Relaxed structures from a DFT study of Tl on Al's site at the I2 stacking fault on (0001) in AlN (P63mc)

They can include metastable forms and reference structures, such as a clean host or a free molecule. Learned potentials proposed many of the starting structures, and made any amorphous part.

A guest at one site (Al119N120Tl), relaxed in r2SCAN:
240
Lattice="9.3213 -5.3817 0 0 10.7633 0 -1.5536 -0.8969 24.9637" pbc="T T T"
N 4.662 -2.69 1.863
N 7.77 -2.691 1.863
N 0.001 0 1.864
N 3.108 0 1.864
N 6.215 0 1.863
N 1.554 2.691 1.864
N 4.66 2.69 1.862
N 7.768 2.691 1.863
N 0.001 5.382 1.863
N 3.107 5.382 1.863
N 6.215 5.381 1.863
N 1.554 8.074 1.863
Al 6.216 -3.588 2.454
Al 1.554 -0.896 2.458
Al 4.661 -0.897 2.457
Al 7.769 -0.897 2.454
Al 0.001 1.794 2.458
Al 3.108 1.794 2.458
Al 6.214 1.794 2.454
Al 1.554 4.485 2.457
Al 4.661 4.484 2.454
Al 7.769 4.485 2.457
Al 0.001 7.176 2.454
Al 3.108 7.176 2.454
N 6.216 -3.588 4.347
N 7.769 -0.898 4.347
N 6.213 1.794 4.347
N 4.661 4.484 4.347
N 0.001 7.177 4.347
N 3.107 7.177 4.347
N 1.554 -0.896 4.353
N 4.662 -0.897 4.352
N 0.001 1.794 4.353
N 3.107 1.794 4.353
N 1.554 4.485 4.352
N 7.768 4.485 4.352
Al 4.662 -2.693 4.94
Al 7.768 -2.69 4.944
Al 0 0 4.946
Al 3.109 0 4.946
Al 6.218 0.001 4.94
Al 1.554 2.692 4.946
Al 4.662 2.691 4.944
Al 7.767 2.688 4.94
Al -0.001 5.384 4.94
Al 3.11 5.384 4.94
Al 6.212 5.382 4.94
Al 1.554 8.072 4.944
N 4.665 -2.697 6.832
N 7.769 -2.691 6.839
N -0.003 -0.002 6.843
N 3.111 -0.002 6.843
N 6.222 0 6.832
N 1.554 2.695 6.843
N 4.661 2.691 6.839
N 7.765 2.685 6.832
N -0.003 5.388 6.832
N 3.111 5.388 6.832
N 6.208 5.382 6.832
N 1.554 8.073 6.839
Al 6.217 -3.591 7.434
Al 1.554 -0.898 7.432
Al 4.675 -0.905 7.417
Al 7.773 -0.897 7.434
Al 0 1.795 7.432
Al 3.109 1.795 7.432
Al 6.213 1.79 7.434
Al 1.554 4.501 7.417
Al 4.657 4.485 7.434
Al 7.755 4.477 7.417
Al -0.001 7.179 7.434
Al 3.11 7.179 7.434
N 6.224 -3.597 9.332
N 1.554 -0.891 9.332
N 4.693 -0.915 9.3
N 7.781 -0.9 9.332
N 0.005 1.792 9.332
N 3.103 1.792 9.332
N 6.206 1.785 9.332
N 1.554 4.522 9.3
N 4.649 4.482 9.332
N 7.737 4.467 9.3
N -0.003 7.189 9.332
N 3.111 7.189 9.332
Al 4.675 -2.696 9.927
Al 7.775 -2.694 9.931
Al -0.036 -0.021 9.878
Al 3.144 -0.021 9.878
Al 6.226 -0.009 9.927
Al 1.554 2.733 9.878
Al 4.655 2.687 9.931
Al 7.755 2.686 9.927
Al 0.003 5.396 9.927
Al 3.105 5.396 9.927
Al 6.204 5.373 9.927
Al 1.554 8.08 9.931
N 4.692 -2.716 11.838
N 7.776 -2.695 11.844
N -0.218 -0.126 11.751
N 3.327 -0.126 11.751
N 6.252 -0.014 11.838
N 4.654 2.687 11.844
N 7.738 2.666 11.838
N 1.554 2.944 11.751
N -0.006 5.421 11.838
N 3.114 5.421 11.838
N 6.178 5.368 11.838
N 1.554 8.081 11.844
Al 7.709 -4.489 12.449
Al 3.142 -1.842 12.449
Tl 1.554 0.897 12.437
Al 4.72 0.892 12.449
Al -0.025 3.642 12.449
Al 3.133 3.642 12.449
Al -0.033 8.921 12.449
Al 6.222 -1.798 12.452
Al 7.768 0.897 12.454
Al 6.207 3.584 12.452
Al 1.554 6.288 12.452
Al 4.661 6.279 12.454
N 7.766 -4.482 14.363
N 3.106 -1.797 14.363
N 6.213 -1.792 14.365
N 4.664 0.9 14.363
N 7.768 0.897 14.366
N -0.003 3.589 14.363
N 3.111 3.589 14.363
N 6.217 3.589 14.365
N 1.554 6.276 14.365
N 4.661 6.279 14.366
N 0.002 8.966 14.363
N 1.554 0.897 14.636
Al 6.211 -3.586 14.976
Al 1.554 -0.929 15.022
Al 4.658 -0.895 14.973
Al 7.765 -0.894 14.976
Al -0.027 1.81 15.022
Al 3.135 1.81 15.022
Al 6.219 1.796 14.976
Al 1.554 4.482 14.973
Al 4.665 4.488 14.976
Al 7.771 4.487 14.973
Al 0 7.171 14.976
Al 3.108 7.171 14.976
N 6.212 -3.587 16.871
N 1.554 -0.922 16.909
N 4.66 -0.896 16.872
N 7.766 -0.894 16.871
N -0.021 1.807 16.909
N 3.13 1.807 16.909
N 6.218 1.795 16.871
N 1.554 4.483 16.872
N 4.663 4.487 16.871
N 7.77 4.486 16.872
N 0 7.173 16.871
N 3.109 7.173 16.871
Al 1.554 0.897 17.45
Al 7.759 -4.486 17.481
Al 3.113 -1.801 17.481
Al 6.214 -1.793 17.467
Al 4.67 0.896 17.481
Al 7.768 0.897 17.467
Al -0.003 3.597 17.481
Al 3.111 3.597 17.481
Al 6.216 3.588 17.467
Al 1.554 6.278 17.467
Al 4.661 6.279 17.467
Al -0.005 8.962 17.481
N 7.763 -4.487 19.372
N 3.113 -1.797 19.372
N 6.216 -1.794 19.362
N 1.554 0.897 19.356
N 4.667 0.894 19.372
N 7.769 0.897 19.363
N 0.001 3.594 19.372
N 3.108 3.594 19.372
N 6.214 3.587 19.362
N 1.554 6.28 19.362
N 4.661 6.279 19.363
N -0.005 8.967 19.372
Al 6.213 -3.587 19.961
Al 1.554 -0.895 19.952
Al 4.664 -0.898 19.963
Al 7.767 -0.895 19.961
Al 0.002 1.794 19.952
Al 3.107 1.794 19.952
Al 6.217 1.795 19.961
Al 1.554 4.488 19.963
Al 4.663 4.486 19.961
Al 7.766 4.483 19.963
Al 0 7.174 19.961
Al 3.108 7.174 19.961
N 1.554 -0.897 21.849
N 0.001 1.794 21.849
N 3.108 1.794 21.849
N 6.214 -3.587 21.854
N 4.662 -0.897 21.856
N 7.767 -0.896 21.854
N 6.216 1.795 21.854
N 1.554 4.486 21.856
N 4.663 4.486 21.854
N 7.768 4.484 21.856
N 0.001 7.174 21.854
N 3.108 7.174 21.854
Al 7.769 -4.484 22.445
Al 3.107 -1.794 22.444
Al 6.215 -1.794 22.449
Al 1.554 0.897 22.443
Al 4.661 0.898 22.444
Al 7.769 0.897 22.448
Al 0 3.587 22.444
Al 3.108 3.587 22.444
Al 6.215 3.588 22.449
Al 1.554 6.279 22.449
Al 4.661 6.279 22.448
Al 0.002 8.97 22.445
N 7.769 -4.484 24.339
N 3.107 -1.794 24.339
N 6.215 -1.794 24.342
N 1.554 0.897 24.338
N 4.661 0.897 24.339
N 7.769 0.897 24.341
N 0.001 3.587 24.339
N 3.108 3.588 24.339
N 6.215 3.588 24.342
N 1.554 6.279 24.342
N 4.662 6.279 24.341
N 0.001 8.97 24.339
Al 3.108 -3.587 24.933
Al 6.216 -3.588 24.933
Al -1.552 -0.896 24.933
Al 1.554 -0.896 24.933
Al 4.661 -0.897 24.932
Al 0.001 1.794 24.933
Al 3.107 1.794 24.931
Al 6.215 1.794 24.933
Al -1.552 4.485 24.933
Al 1.554 4.484 24.932
Al 4.661 4.485 24.933
Al 0.001 7.177 24.933

A guest at one site (Al119N120Tl), relaxed in r2SCAN:
240
Lattice="9.3213 -5.3817 0 0 10.7633 0 -1.5536 -0.8969 24.9637" pbc="T T T"
N 4.66 -2.691 1.853
N 7.769 -2.691 1.859
N 0 0 1.861
N 3.106 -0.001 1.859
N 6.214 0 1.855
N 1.552 2.69 1.859
N 4.661 2.691 1.853
N 7.767 2.692 1.859
N 0 5.381 1.853
N 3.107 5.381 1.855
N 6.215 5.381 1.859
N 1.554 8.073 1.859
Al 6.213 -3.587 2.447
Al 4.662 -0.899 2.448
Al 7.768 -0.895 2.448
Al 3.109 1.795 2.447
Al 6.212 1.793 2.448
Al 1.553 4.486 2.448
Al 4.659 4.483 2.448
Al 0 7.173 2.447
Al 3.109 7.175 2.448
Al 1.553 -0.897 2.455
Al 0 1.793 2.455
Al 7.768 4.485 2.455
N 6.21 -3.586 4.338
N 4.664 -0.899 4.34
N 7.768 -0.893 4.34
N 3.111 1.796 4.338
N 6.211 1.792 4.34
N 1.553 4.488 4.34
N 4.658 4.482 4.34
N 0 7.171 4.338
N 3.111 7.174 4.34
N 1.553 -0.897 4.353
N 0 1.793 4.353
N 7.768 4.485 4.353
Al 4.659 -2.69 4.941
Al 7.76 -2.686 4.93
Al 3.115 0.004 4.93
Al 6.214 0 4.938
Al 1.561 2.696 4.93
Al 4.662 2.691 4.941
Al 7.767 2.681 4.93
Al 0 5.38 4.941
Al 3.107 5.381 4.938
Al 6.206 5.385 4.93
Al 1.554 8.063 4.93
Al 0 0 4.951
N 4.658 -2.689 6.839
N 7.752 -2.68 6.818
N 3.124 0.008 6.818
N 6.214 0 6.83
N 1.569 2.702 6.818
N 4.663 2.692 6.839
N 7.766 2.672 6.818
N 0 5.378 6.839
N 3.107 5.381 6.83
N 6.197 5.389 6.818
N 1.555 8.053 6.818
N 0 0 6.864
Al 6.213 -3.587 7.428
Al 1.588 -0.917 7.392
Al 4.668 -0.897 7.433
Al 7.764 -0.891 7.433
Al 0 1.834 7.392
Al 3.108 1.794 7.428
Al 6.211 1.787 7.433
Al 1.558 4.49 7.433
Al 4.654 4.485 7.433
Al 7.733 4.465 7.392
Al 0 7.174 7.428
Al 3.11 7.169 7.433
N 6.221 -3.592 9.333
N 1.766 -1.02 9.255
N 4.696 -0.906 9.334
N 7.758 -0.862 9.334
N 3.101 1.79 9.333
N 6.189 1.768 9.334
N 0 2.039 9.255
N 7.555 4.362 9.255
N 1.564 4.519 9.334
N 4.626 4.476 9.334
N 3.132 7.15 9.334
N 0 7.183 9.333
Al 4.665 -2.693 9.929
Al 7.742 -2.641 9.935
Al 3.163 -0.002 9.935
Al 6.214 0 9.94
Al 7.738 2.643 9.935
Al 1.58 2.74 9.935
Al 4.657 2.688 9.929
Al 0 5.386 9.929
Al 3.107 5.382 9.94
Al 6.158 5.38 9.935
Al 1.583 8.025 9.935
Tl 0 0 9.969
N 4.657 -2.689 11.845
N 4.665 2.693 11.845
N 0 5.377 11.845
N 7.762 -2.692 11.851
N 3.109 0.005 11.851
N 6.214 0 11.854
N 1.559 2.689 11.851
N 7.772 2.686 11.851
N 3.107 5.382 11.854
N 6.213 5.387 11.851
N 1.55 8.068 11.851
N 0 0 12.146
Al 7.737 -4.467 12.521
Al 3.104 -1.792 12.456
Al 6.207 -1.792 12.462
Al 1.584 0.914 12.521
Al 4.666 0.902 12.462
Al 7.77 0.89 12.462
Al 0 3.583 12.456
Al 3.114 3.59 12.462
Al 6.218 3.59 12.456
Al 1.552 6.272 12.462
Al 4.656 6.283 12.462
Al 0 8.934 12.521
N 7.747 -4.473 14.418
N 3.103 -1.792 14.367
N 6.208 -1.793 14.37
N 1.574 0.909 14.418
N 4.665 0.901 14.37
N 7.77 0.891 14.37
N 0 3.583 14.367
N 3.113 3.589 14.37
N 6.218 3.59 14.367
N 1.552 6.273 14.37
N 4.657 6.283 14.37
N 0 8.946 14.418
Al 6.199 -3.579 14.997
Al 1.554 -0.897 14.992
Al 4.657 -0.893 14.976
Al 7.766 -0.902 14.976
Al 0 1.794 14.992
Al 3.122 1.802 14.997
Al 6.22 1.795 14.976
Al 1.555 4.479 14.976
Al 4.664 4.489 14.976
Al 7.767 4.484 14.992
Al 0 7.158 14.997
Al 3.102 7.176 14.976
N 6.206 -3.583 16.886
N 1.555 -0.898 16.883
N 4.659 -0.895 16.871
N 7.767 -0.899 16.871
N 0 1.796 16.883
N 3.115 1.798 16.886
N 6.217 1.794 16.871
N 1.555 4.482 16.871
N 4.662 4.487 16.871
N 7.766 4.484 16.883
N 0 7.166 16.886
N 3.105 7.176 16.871
Al 7.765 -4.483 17.468
Al 3.108 -1.795 17.47
Al 6.212 -1.791 17.471
Al 1.557 0.898 17.468
Al 4.665 0.897 17.471
Al 7.766 0.893 17.471
Al 0 3.589 17.47
Al 3.11 3.591 17.471
Al 6.213 3.587 17.47
Al 1.555 6.275 17.471
Al 4.657 6.279 17.471
Al 0 8.966 17.468
N 7.767 -4.484 19.363
N 3.109 -1.795 19.363
N 6.214 -1.792 19.364
N 1.554 0.897 19.363
N 4.662 0.896 19.364
N 7.766 0.896 19.364
N 0 3.589 19.363
N 3.107 3.589 19.364
N 6.213 3.587 19.363
N 1.555 6.277 19.364
N 4.659 6.278 19.364
N 0 8.968 19.363
Al 6.214 -3.588 19.954
Al 1.553 -0.897 19.954
Al 4.661 -0.897 19.957
Al 7.768 -0.897 19.958
Al 0 1.794 19.954
Al 3.108 1.794 19.955
Al 6.214 1.794 19.958
Al 1.554 4.484 19.957
Al 4.661 4.485 19.958
Al 7.768 4.484 19.954
Al 0 7.175 19.954
Al 3.107 7.175 19.958
N 6.214 -3.588 21.848
N 1.553 -0.897 21.848
N 4.66 -0.897 21.85
N 0 1.793 21.848
N 3.107 1.794 21.849
N 1.554 4.484 21.85
N 7.768 4.484 21.848
N 0 7.175 21.848
N 7.768 -0.897 21.85
N 6.215 1.794 21.85
N 4.661 4.485 21.85
N 3.107 7.175 21.85
Al 7.768 -4.485 22.441
Al 3.106 -1.794 22.442
Al 6.214 -1.795 22.442
Al 1.553 0.897 22.441
Al 4.661 0.897 22.442
Al 7.768 0.897 22.442
Al 0 3.587 22.442
Al 3.108 3.588 22.442
Al 6.215 3.588 22.443
Al 1.553 6.278 22.442
Al 4.661 6.278 22.442
Al 0 8.969 22.441
N 7.768 -4.486 24.335
N 3.106 -1.794 24.334
N 6.214 -1.795 24.334
N 1.553 0.896 24.335
N 4.661 0.897 24.334
N 7.768 0.897 24.336
N 0 3.587 24.334
N 3.108 3.588 24.334
N 6.215 3.588 24.336
N 1.553 6.279 24.334
N 4.661 6.278 24.336
N -0.001 8.969 24.335
Al 6.215 -3.588 24.929
Al 1.553 -0.898 24.928
Al 4.661 -0.897 24.926
Al 7.768 -0.898 24.925
Al -0.001 1.793 24.928
Al 3.107 1.794 24.925
Al 6.214 1.794 24.929
Al 1.553 4.484 24.926
Al 4.661 4.484 24.929
Al 7.768 4.485 24.93
Al 0 7.176 24.929
Al 3.107 7.176 24.925

A guest at one site (Al119N120Tl), relaxed in r2SCAN:
240
Lattice="9.3213 -5.3817 0 0 10.7633 0 -1.5536 -0.8969 24.9637" pbc="T T T"
N 4.661 -2.691 1.869
N 7.769 -2.691 1.869
N 0.001 0 1.87
N 3.107 0 1.867
N 6.215 0 1.867
N 1.554 2.691 1.867
N 4.661 2.691 1.866
N 7.768 2.691 1.867
N 0 5.382 1.869
N 3.108 5.382 1.867
N 6.214 5.382 1.867
N 1.554 8.073 1.869
Al 6.215 -3.588 2.461
Al 1.554 -0.897 2.461
Al 4.661 -0.896 2.46
Al 7.768 -0.897 2.462
Al 0.001 1.794 2.461
Al 3.108 1.794 2.46
Al 6.215 1.794 2.46
Al 1.555 4.485 2.46
Al 4.661 4.485 2.46
Al 7.768 4.484 2.46
Al 0 7.176 2.461
Al 3.108 7.175 2.462
N 6.215 -3.588 4.353
N 1.554 -0.897 4.355
N 4.662 -0.897 4.354
N 7.769 -0.897 4.355
N 0.001 1.794 4.355
N 3.108 1.794 4.354
N 6.215 1.794 4.354
N 1.555 4.485 4.354
N 4.661 4.485 4.354
N 7.768 4.484 4.354
N 0 7.176 4.353
N 3.108 7.176 4.355
Al 4.662 -2.691 4.947
Al 7.768 -2.692 4.947
Al 0 0 4.948
Al 3.108 0 4.947
Al 6.215 0 4.948
Al 1.554 2.691 4.947
Al 4.661 2.691 4.946
Al 7.769 2.69 4.947
Al 0.001 5.382 4.947
Al 3.108 5.382 4.948
Al 6.214 5.382 4.947
Al 1.553 8.073 4.947
N 4.663 -2.69 6.84
N 7.768 -2.693 6.84
N -0.002 -0.001 6.842
N 3.108 0 6.84
N 6.217 -0.001 6.842
N 1.554 2.691 6.84
N 4.661 2.691 6.84
N 7.769 2.689 6.84
N 0.002 5.383 6.84
N 3.108 5.384 6.842
N 6.213 5.383 6.84
N 1.552 8.073 6.84
Al 6.215 -3.588 7.438
Al 1.554 -0.897 7.433
Al 4.662 -0.897 7.433
Al 7.773 -0.9 7.431
Al 0 1.794 7.433
Al 3.108 1.794 7.432
Al 6.215 1.794 7.433
Al 1.554 4.485 7.433
Al 4.661 4.485 7.433
Al 7.764 4.482 7.431
Al 0.001 7.176 7.438
Al 3.108 7.181 7.431
N 6.215 -3.588 9.336
N 1.552 -0.895 9.326
N 4.663 -0.895 9.326
N 7.78 -0.904 9.323
N 0.001 1.791 9.326
N 3.108 1.794 9.326
N 6.214 1.791 9.326
N 1.557 4.485 9.326
N 4.659 4.485 9.326
N 7.757 4.478 9.323
N 0.001 7.176 9.336
N 3.108 7.189 9.323
Al 4.662 -2.685 9.928
Al 7.773 -2.694 9.928
Al -0.012 -0.008 9.907
Al 3.108 0 9.918
Al 6.228 -0.007 9.907
Al 1.554 2.691 9.918
Al 4.661 2.691 9.918
Al 7.764 2.687 9.928
Al 0.006 5.379 9.928
Al 3.108 5.397 9.907
Al 6.209 5.379 9.928
Al 1.554 8.078 9.928
N 4.664 -2.677 11.838
N 7.779 -2.7 11.838
N -0.031 -0.018 11.801
N 3.108 0.005 11.83
N 6.246 -0.018 11.801
N 1.559 2.688 11.83
N 4.657 2.688 11.83
N 7.758 2.682 11.838
N 0.014 5.377 11.838
N 3.108 5.418 11.801
N 6.202 5.377 11.838
N 1.552 8.086 11.838
Al 7.758 -4.495 12.442
Al 3.108 -1.784 12.449
Al 6.229 -1.798 12.442
Al 1.518 0.876 12.391
Al 4.697 0.876 12.391
Al 7.779 0.887 12.442
Al 0.009 3.583 12.449
Al 3.108 3.629 12.391
Al 6.206 3.583 12.449
Al 1.557 6.293 12.442
Al 4.658 6.293 12.442
Al -0.013 8.965 12.442
N 1.334 0.77 14.258
N 4.882 0.77 14.258
N 3.108 3.842 14.258
N 7.73 -4.5 14.354
N 3.108 -1.781 14.364
N 6.247 -1.819 14.354
N 7.806 0.881 14.354
N 0.012 3.581 14.364
N 6.203 3.581 14.364
N 1.549 6.319 14.354
N 4.667 6.319 14.354
N -0.032 8.944 14.354
Tl 3.108 1.794 14.938
Al 6.215 -3.588 14.968
Al 1.516 -0.941 14.964
Al 4.699 -0.941 14.964
Al 7.779 -0.903 14.967
Al -0.057 1.783 14.964
Al 6.272 1.783 14.964
Al 1.535 4.54 14.964
Al 4.68 4.54 14.964
Al 7.758 4.479 14.967
Al 0.001 7.176 14.968
Al 3.108 7.188 14.967
N 6.215 -3.588 16.869
N 1.549 -0.894 16.865
N 4.667 -0.894 16.865
N 7.773 -0.9 16.867
N 0 1.788 16.865
N 6.215 1.788 16.865
N 1.559 4.488 16.865
N 4.656 4.488 16.865
N 7.763 4.482 16.867
N 0.001 7.176 16.869
N 3.108 7.181 16.867
N 3.108 1.794 17.127
Al 7.764 -4.488 17.466
Al 3.108 -1.787 17.463
Al 6.22 -1.796 17.466
Al 1.527 0.881 17.521
Al 4.688 0.881 17.521
Al 7.773 0.894 17.466
Al 0.007 3.584 17.463
Al 3.108 3.619 17.521
Al 6.209 3.584 17.463
Al 1.555 6.284 17.466
Al 4.661 6.284 17.466
Al -0.005 8.967 17.466
N 7.766 -4.486 19.363
N 3.108 -1.791 19.363
N 6.217 -1.796 19.363
N 1.534 0.885 19.404
N 4.682 0.885 19.404
N 7.771 0.896 19.362
N 0.003 3.586 19.363
N 3.108 3.611 19.404
N 6.212 3.586 19.363
N 1.554 6.281 19.362
N 4.662 6.281 19.362
N -0.002 8.967 19.363
Al 3.108 1.794 19.949
Al 6.215 -3.588 19.959
Al 1.55 -0.906 19.974
Al 4.665 -0.906 19.974
Al 7.77 -0.898 19.958
Al -0.009 1.795 19.974
Al 6.225 1.795 19.974
Al 1.548 4.493 19.974
Al 4.667 4.493 19.974
Al 7.767 4.484 19.958
Al 0.001 7.176 19.959
Al 3.108 7.177 19.958
N 6.215 -3.588 21.854
N 1.554 -0.903 21.864
N 4.661 -0.903 21.864
N 7.767 -0.896 21.854
N -0.005 1.797 21.864
N 3.108 1.794 21.852
N 6.22 1.797 21.864
N 1.549 4.488 21.864
N 4.666 4.488 21.864
N 7.769 4.485 21.854
N 0.001 7.176 21.854
N 3.108 7.175 21.854
Al 1.555 0.897 22.446
Al 4.661 0.897 22.446
Al 3.108 3.587 22.446
Al 7.766 -4.486 22.453
Al 3.108 -1.797 22.456
Al 6.217 -1.795 22.453
Al 7.771 0.896 22.453
Al -0.002 3.589 22.456
Al 6.218 3.589 22.456
Al 1.554 6.281 22.453
Al 4.662 6.281 22.453
Al -0.001 8.968 22.453
N 7.767 -4.486 24.346
N 3.108 -1.795 24.348
N 6.216 -1.795 24.346
N 1.554 0.897 24.342
N 4.661 0.897 24.342
N 7.77 0.896 24.346
N 0 3.588 24.348
N 3.108 3.588 24.342
N 6.216 3.588 24.348
N 1.554 6.28 24.346
N 4.661 6.28 24.346
N -0.001 8.969 24.346
Al 6.215 -3.588 24.94
Al 1.554 -0.896 24.937
Al 4.662 -0.897 24.937
Al 0.001 1.793 24.937
Al 3.108 1.794 24.935
Al 6.215 1.793 24.937
Al -1.553 4.485 24.941
Al 1.555 4.485 24.937
Al 4.661 4.485 24.937
Al 7.768 4.485 24.941
Al 0.001 7.176 24.94
Al 3.108 7.176 24.941

A guest at one site (Al119N120Tl), relaxed in r2SCAN:
240
Lattice="9.3213 -5.3817 0 0 10.7633 0 -1.5536 -0.8969 24.9637" pbc="T T T"
N 4.66 -2.696 1.848
N 7.765 -2.689 1.848
N -0.004 -0.003 1.845
N 6.219 -0.003 1.845
N 7.772 2.693 1.848
N -0.004 5.383 1.848
N 3.107 5.386 1.845
N 6.219 5.383 1.848
N 1.554 8.067 1.848
N 3.107 -0.001 1.86
N 1.553 2.69 1.86
N 4.661 2.69 1.86
Al 6.215 -3.589 2.446
Al 1.546 -0.903 2.437
Al 4.669 -0.903 2.437
Al 7.769 -0.898 2.449
Al -0.009 1.789 2.437
Al 6.224 1.789 2.437
Al 1.553 4.494 2.437
Al 4.662 4.494 2.437
Al 7.767 4.484 2.449
Al 0 7.175 2.446
Al 3.107 7.176 2.449
Al 3.107 1.793 2.455
N 6.214 -3.589 4.339
N 1.537 -0.909 4.324
N 4.678 -0.909 4.324
N 7.77 -0.899 4.348
N -0.018 1.785 4.324
N 6.233 1.785 4.324
N 1.552 4.504 4.324
N 4.663 4.504 4.324
N 7.766 4.483 4.348
N 0 7.175 4.339
N 3.107 7.177 4.348
N 3.107 1.793 4.366
Al 4.665 -2.697 4.941
Al 7.761 -2.692 4.941
Al 0.001 0 4.938
Al 3.107 -0.04 4.894
Al 6.214 0 4.938
Al 1.52 2.71 4.894
Al 4.695 2.71 4.894
Al 7.775 2.69 4.941
Al -0.003 5.387 4.941
Al 3.107 5.381 4.938
Al 6.218 5.387 4.941
Al 1.55 8.066 4.941
N 4.67 -2.728 6.842
N 7.732 -2.681 6.842
N 3.107 -0.247 6.752
N 0.011 0.006 6.845
N 6.203 0.006 6.845
N 7.804 2.701 6.842
N 1.341 2.813 6.752
N 4.874 2.813 6.752
N -0.027 5.407 6.842
N 3.107 5.368 6.845
N 6.242 5.407 6.842
N 1.545 8.035 6.842
Al 6.214 -3.588 7.448
Al 1.535 -0.949 7.442
Al 4.679 -0.949 7.442
Al 7.76 -0.893 7.437
Al -0.053 1.803 7.442
Al 6.268 1.803 7.442
Al 1.519 4.526 7.442
Al 4.696 4.526 7.442
Al 7.776 4.489 7.437
Al 0 7.175 7.448
Al 3.107 7.165 7.437
Tl 3.107 1.793 7.463
N 6.214 -3.588 9.349
N 1.56 -0.901 9.346
N 4.655 -0.901 9.346
N 7.762 -0.894 9.341
N 0.001 1.8 9.346
N 6.214 1.8 9.346
N 1.548 4.48 9.346
N 4.667 4.48 9.346
N 7.774 4.488 9.341
N 0 7.175 9.349
N 3.107 7.168 9.341
N 3.107 1.793 9.631
Al 4.658 -2.699 9.944
Al 7.763 -2.686 9.944
Al 0.006 0.003 9.94
Al 6.208 0.003 9.94
Al 7.773 2.696 9.944
Al -0.007 5.382 9.944
Al 3.107 5.374 9.94
Al 6.222 5.382 9.944
Al 1.556 8.065 9.944
Al 3.107 -0.036 10.012
Al 1.524 2.708 10.012
Al 4.691 2.708 10.012
N 4.659 -2.698 11.854
N 7.764 -2.687 11.854
N 0.006 0.002 11.851
N 3.107 -0.024 11.906
N 6.209 0.002 11.851
N 1.534 2.702 11.906
N 4.681 2.702 11.906
N 7.772 2.695 11.854
N -0.006 5.382 11.854
N 3.107 5.375 11.851
N 6.221 5.382 11.854
N 1.556 8.066 11.854
Al 7.772 -4.481 12.46
Al 3.107 -1.813 12.484
Al 6.209 -1.793 12.46
Al 1.553 0.896 12.481
Al 4.662 0.896 12.481
Al 7.764 0.9 12.46
Al -0.016 3.596 12.484
Al 3.107 3.588 12.481
Al 6.23 3.596 12.484
Al 1.552 6.272 12.46
Al 4.662 6.272 12.46
Al 0.006 8.97 12.46
N 7.771 -4.483 14.368
N 3.107 -1.804 14.384
N 6.211 -1.794 14.368
N 1.553 0.896 14.384
N 4.662 0.896 14.384
N 7.766 0.899 14.368
N -0.008 3.592 14.384
N 3.107 3.588 14.384
N 6.223 3.592 14.384
N 1.553 6.275 14.368
N 4.662 6.275 14.368
N 0.004 8.97 14.368
Al 6.215 -3.588 14.973
Al 1.555 -0.9 14.982
Al 4.659 -0.9 14.982
Al 7.761 -0.894 14.98
Al -0.001 1.796 14.982
Al 3.107 1.793 14.985
Al 6.216 1.796 14.982
Al 1.551 4.484 14.982
Al 4.664 4.484 14.982
Al 7.775 4.488 14.98
Al 0 7.175 14.973
Al 3.107 7.167 14.98
N 6.215 -3.588 16.868
N 1.554 -0.899 16.873
N 4.661 -0.899 16.873
N 7.765 -0.896 16.873
N -0.001 1.794 16.873
N 3.107 1.793 16.876
N 6.215 1.794 16.874
N 1.553 4.484 16.873
N 4.662 4.484 16.874
N 7.771 4.486 16.872
N 0 7.175 16.868
N 3.107 7.171 16.873
Al 7.768 -4.484 17.465
Al 3.107 -1.797 17.464
Al 6.214 -1.795 17.465
Al 1.553 0.896 17.465
Al 4.661 0.896 17.465
Al 7.768 0.897 17.465
Al -0.001 3.588 17.464
Al 3.107 3.588 17.465
Al 6.217 3.588 17.464
Al 1.553 6.277 17.465
Al 4.662 6.278 17.465
Al 0.001 8.968 17.465
N 7.768 -4.485 19.358
N 3.107 -1.795 19.357
N 6.214 -1.795 19.358
N 1.553 0.896 19.358
N 4.661 0.896 19.358
N 7.769 0.897 19.357
N 0 3.587 19.357
N 3.107 3.587 19.358
N 6.215 3.588 19.357
N 1.553 6.278 19.358
N 4.662 6.278 19.357
N 0.001 8.968 19.358
Al 7.768 -0.898 19.95
Al 6.214 1.793 19.949
Al 4.661 4.484 19.949
Al 3.108 7.175 19.95
Al 6.215 -3.589 19.951
Al 1.554 -0.898 19.951
Al 4.66 -0.898 19.95
Al 0 1.793 19.951
Al 3.107 1.793 19.95
Al 1.554 4.484 19.95
Al 7.769 4.484 19.951
Al 0 7.175 19.951
N 6.215 -3.589 21.843
N 1.554 -0.897 21.844
N 4.66 -0.897 21.843
N 7.769 -0.898 21.842
N 0.001 1.793 21.844
N 3.107 1.793 21.844
N 6.214 1.793 21.842
N 1.554 4.483 21.843
N 4.66 4.484 21.842
N 7.769 4.484 21.844
N 0 7.176 21.843
N 3.108 7.175 21.842
Al 7.769 -4.485 22.437
Al 3.107 -1.795 22.437
Al 6.215 -1.795 22.434
Al 1.554 0.896 22.438
Al 4.661 0.897 22.436
Al 7.768 0.896 22.434
Al 0 3.587 22.437
Al 3.108 3.586 22.436
Al 6.214 3.587 22.433
Al 1.554 6.278 22.434
Al 4.661 6.278 22.434
Al 0.001 8.969 22.437
N 7.768 -4.485 24.331
N 3.106 -1.795 24.33
N 6.215 -1.795 24.324
N 1.554 0.896 24.333
N 4.661 0.897 24.33
N 7.768 0.896 24.326
N 0 3.586 24.33
N 3.108 3.586 24.33
N 6.214 3.587 24.324
N 1.554 6.278 24.324
N 4.661 6.278 24.326
N 0.001 8.969 24.331
Al 6.213 -3.587 24.92
Al 1.554 -0.897 24.926
Al 4.663 -0.899 24.918
Al 7.766 -0.897 24.92
Al 0.001 1.793 24.926
Al 3.107 1.793 24.926
Al 6.216 1.795 24.92
Al 1.554 4.486 24.918
Al 4.663 4.485 24.92
Al 7.766 4.483 24.918
Al 0.001 7.173 24.92
Al 3.107 7.173 24.92
